Relaxed surfaces of Mn4Ni5Sb4 (R3m)

Miller indices refer to the conventional cell with roughly a = 4.2 Å, c = 41.1 Å. A slab's termination, or an adsorbate's site, needn't be the most stable one. Unless it was free, the lattice is the bulk crystal's, which may come from another functional.

A (0001) slab (4 Mn, 5 Ni and 4 Sb atoms, net moment 16.7 μB), relaxed in RPBE with the first 6 atoms held:
13
Lattice="4.2573 0 0 -2.1286 3.6869 0 0 0 26.4799" pbc="T T F"
Sb 0 2.458 10.753
Ni 2.129 1.229 11.573
Mn 0 0 12.5
Sb 2.129 1.229 14.179
Ni 0 0 15.037
Mn 0 2.458 15.892
Sb 0 0 7.181
Ni 0 2.458 8.128
Mn 2.129 1.229 8.806
Ni 0 0 9.85
Sb 0 0 17.67
Ni 0 2.458 18.436
Mn 2.129 1.229 19.137

A (0001) slab with C added as an adsorbate (1 C, 12 Mn, 15 Ni and 12 Sb atoms, net moment 47.4 μB), relaxed in RPBE with the first 30 atoms held:
40
Lattice="0 7.3738 0 -6.3859 3.6869 0 0 0 26.4799" pbc="T T F"
Sb 0 0 5.931
Sb -2.129 3.687 5.931
Sb -4.257 7.374 5.931
Ni -4.257 2.458 6.878
Ni 0 2.458 6.878
Ni -2.129 6.145 6.878
Mn -2.129 1.229 7.556
Mn -4.257 4.916 7.556
Mn 0 4.916 7.556
Ni 0 0 8.6
Ni -2.129 3.687 8.6
Ni -4.257 7.374 8.6
Sb -4.257 2.458 9.503
Sb 0 2.458 9.503
Sb -2.129 6.145 9.503
Ni -2.129 1.229 10.323
Ni -4.257 4.916 10.323
Ni 0 4.916 10.323
Mn 0 0 11.25
Mn -2.129 3.687 11.25
Mn -4.257 7.374 11.25
Sb -2.129 1.229 12.929
Sb -4.257 4.916 12.929
Sb 0 4.916 12.929
Ni 0 0 13.787
Ni -2.129 3.687 13.787
Ni -4.257 7.374 13.787
Mn -4.257 2.458 14.642
Mn 0 2.458 14.642
Mn -2.129 6.145 14.642
Sb 0 0 16.23
Sb -2.129 3.687 16.537
Sb -4.257 7.374 16.537
Ni 0 2.438 17.148
Ni -4.275 2.468 17.148
Ni -2.111 6.155 17.148
Mn -1.502 0.867 18.411
Mn -4.884 4.554 18.411
Mn 0 5.639 18.411
C 0 0 19.219

A (0001) slab with C added as an adsorbate (1 C, 12 Mn, 15 Ni and 12 Sb atoms, net moment 47.4 μB), relaxed in RPBE with the first 30 atoms held:
40
Lattice="0 7.3738 0 -6.3859 3.6869 0 0 0 26.4799" pbc="T T F"
Sb 0 0 5.931
Sb -2.129 3.687 5.931
Sb -4.257 7.374 5.931
Ni -4.257 2.458 6.878
Ni 0 2.458 6.878
Ni -2.129 6.145 6.878
Mn -2.129 1.229 7.556
Mn -4.257 4.916 7.556
Mn 0 4.916 7.556
Ni 0 0 8.6
Ni -2.129 3.687 8.6
Ni -4.257 7.374 8.6
Sb -4.257 2.458 9.503
Sb 0 2.458 9.503
Sb -2.129 6.145 9.503
Ni -2.129 1.229 10.323
Ni -4.257 4.916 10.323
Ni 0 4.916 10.323
Mn 0 0 11.25
Mn -2.129 3.687 11.25
Mn -4.257 7.374 11.25
Sb -2.129 1.229 12.929
Sb -4.257 4.916 12.929
Sb 0 4.916 12.929
Ni 0 0 13.787
Ni -2.129 3.687 13.787
Ni -4.257 7.374 13.787
Mn -4.257 2.458 14.642
Mn 0 2.458 14.642
Mn -2.129 6.145 14.642
Mn 0 4.863 15.712
Sb 0 0.045 16.363
Sb -2.279 3.709 16.555
Sb -4.107 7.396 16.555
Ni -2.06 6.15 17.13
Ni -4.325 9.837 17.13
Ni 0 2.831 17.245
Mn -1.843 1.258 18.078
Mn -4.543 4.945 18.078
C 0 1.443 18.524

A (0001) slab (12 Mn, 15 Ni and 12 Sb atoms, net moment 49.1 μB), relaxed in RPBE with the first 30 atoms held:
39
Lattice="0 7.3738 0 -6.3859 3.6869 0 0 0 26.4799" pbc="T T F"
Sb 0 0 5.931
Sb -2.129 3.687 5.931
Sb -4.257 7.374 5.931
Ni -4.257 2.458 6.878
Ni 0 2.458 6.878
Ni -2.129 6.145 6.878
Mn -2.129 1.229 7.556
Mn -4.257 4.916 7.556
Mn 0 4.916 7.556
Ni 0 0 8.6
Ni -2.129 3.687 8.6
Ni -4.257 7.374 8.6
Sb -4.257 2.458 9.503
Sb 0 2.458 9.503
Sb -2.129 6.145 9.503
Ni -2.129 1.229 10.323
Ni -4.257 4.916 10.323
Ni 0 4.916 10.323
Mn 0 0 11.25
Mn -2.129 3.687 11.25
Mn -4.257 7.374 11.25
Sb -2.129 1.229 12.929
Sb -4.257 4.916 12.929
Sb 0 4.916 12.929
Ni 0 0 13.787
Ni -2.129 3.687 13.787
Ni -4.257 7.374 13.787
Mn -4.257 2.458 14.642
Mn 0 2.458 14.642
Mn -2.129 6.145 14.642
Sb 0 0 16.408
Sb -2.129 3.687 16.407
Sb -4.257 7.374 16.407
Ni -4.26 2.46 17.179
Ni 0 2.454 17.179
Ni -2.126 6.147 17.179
Mn -2.133 1.232 17.884
Mn -4.252 4.919 17.884
Mn 0 4.91 17.884

A (0001) slab with O added as an adsorbate (12 Mn, 15 Ni, 1 O and 12 Sb atoms, net moment 47 μB), relaxed in RPBE with the first 27 atoms held:
40
Lattice="0 7.3738 0 -6.3859 3.6869 0 0 0 26.4799" pbc="T T F"
Mn -2.129 1.229 6.093
Mn -4.257 4.916 6.093
Mn 0 4.916 6.093
Ni -4.257 2.458 6.794
Ni 0 2.458 6.794
Ni -2.129 6.145 6.794
Sb 0 0 7.56
Sb -2.129 3.687 7.56
Sb -4.257 7.374 7.56
Mn -4.257 2.458 9.338
Mn 0 2.458 9.338
Mn -2.129 6.145 9.338
Ni 0 0 10.193
Ni -2.129 3.687 10.193
Ni -4.257 7.374 10.193
Sb -2.129 1.229 11.051
Sb -4.257 4.916 11.051
Sb 0 4.916 11.051
Mn 0 0 12.73
Mn -2.129 3.687 12.73
Mn -4.257 7.374 12.73
Ni -2.129 1.229 13.657
Ni -4.257 4.916 13.657
Ni 0 4.916 13.657
Sb -4.257 2.458 14.477
Sb 0 2.458 14.477
Sb -2.129 6.145 14.477
Ni -5.604 4.138 15.829
Ni -2.91 4.138 15.829
Ni -4.257 6.471 15.829
Mn -2.129 1.229 16.301
Mn 0 4.916 16.301
Ni -4.257 2.514 17.245
Ni -6.337 6.117 17.245
Ni -2.177 6.117 17.245
Sb -1.99 3.607 18.138
Sb -0.139 7.294 18.138
Sb -4.257 7.534 18.138
Mn -4.257 4.916 18.558
O -4.257 4.916 20.149

A (0001) slab with O added as an adsorbate (12 Mn, 15 Ni, 1 O and 12 Sb atoms, net moment 49.3 μB), relaxed in RPBE with the first 27 atoms held:
40
Lattice="0 7.3738 0 -6.3859 3.6869 0 0 0 26.4799" pbc="T T F"
Mn -2.129 1.229 6.093
Mn -4.257 4.916 6.093
Mn 0 4.916 6.093
Ni -4.257 2.458 6.794
Ni 0 2.458 6.794
Ni -2.129 6.145 6.794
Sb 0 0 7.56
Sb -2.129 3.687 7.56
Sb -4.257 7.374 7.56
Mn -4.257 2.458 9.338
Mn 0 2.458 9.338
Mn -2.129 6.145 9.338
Ni 0 0 10.193
Ni -2.129 3.687 10.193
Ni -4.257 7.374 10.193
Sb -2.129 1.229 11.051
Sb -4.257 4.916 11.051
Sb 0 4.916 11.051
Mn 0 0 12.73
Mn -2.129 3.687 12.73
Mn -4.257 7.374 12.73
Ni -2.129 1.229 13.657
Ni -4.257 4.916 13.657
Ni 0 4.916 13.657
Sb -4.257 2.458 14.477
Sb 0 2.458 14.477
Sb -2.129 6.145 14.477
Ni -0.015 0.009 15.423
Ni -2.113 3.691 15.541
Ni -4.253 7.359 15.541
Mn -4.273 4.897 16.378
Mn -6.378 8.625 16.378
Mn -2.151 1.242 16.528
Ni -0.013 2.502 17.048
Ni -2.174 6.134 17.048
Ni -4.327 2.498 17.057
Sb -0.021 0.012 18.072
O -2.99 1.726 18.237
Sb -1.97 3.819 18.215
Sb -4.292 7.171 18.215

A (0001) slab with O added as an adsorbate (12 Mn, 15 Ni, 1 O and 12 Sb atoms, net moment 33.6 μB), relaxed in RPBE with the first 30 atoms held:
40
Lattice="0 7.3738 0 -6.3859 3.6869 0 0 0 26.4799" pbc="T T F"
Sb 0 0 5.931
Sb -2.129 3.687 5.931
Sb -4.257 7.374 5.931
Ni -4.257 2.458 6.878
Ni 0 2.458 6.878
Ni -2.129 6.145 6.878
Mn -2.129 1.229 7.556
Mn -4.257 4.916 7.556
Mn 0 4.916 7.556
Ni 0 0 8.6
Ni -2.129 3.687 8.6
Ni -4.257 7.374 8.6
Sb -4.257 2.458 9.503
Sb 0 2.458 9.503
Sb -2.129 6.145 9.503
Ni -2.129 1.229 10.323
Ni -4.257 4.916 10.323
Ni 0 4.916 10.323
Mn 0 0 11.25
Mn -2.129 3.687 11.25
Mn -4.257 7.374 11.25
Sb -2.129 1.229 12.929
Sb -4.257 4.916 12.929
Sb 0 4.916 12.929
Ni 0 0 13.787
Ni -2.129 3.687 13.787
Ni -4.257 7.374 13.787
Mn -4.257 2.458 14.642
Mn 0 2.458 14.642
Mn -2.129 6.145 14.642
Ni -4.262 4.91 15.609
Mn -0.035 4.891 15.748
Sb -0.213 0.138 16.508
Sb -4.068 7.468 16.489
Sb -2.163 3.421 16.616
Ni -2.155 5.926 17.04
Ni -4.485 9.926 17.041
Mn -6.23 6.236 17.72
Mn -4.092 4.79 18.276
O -5.358 5.68 19.211
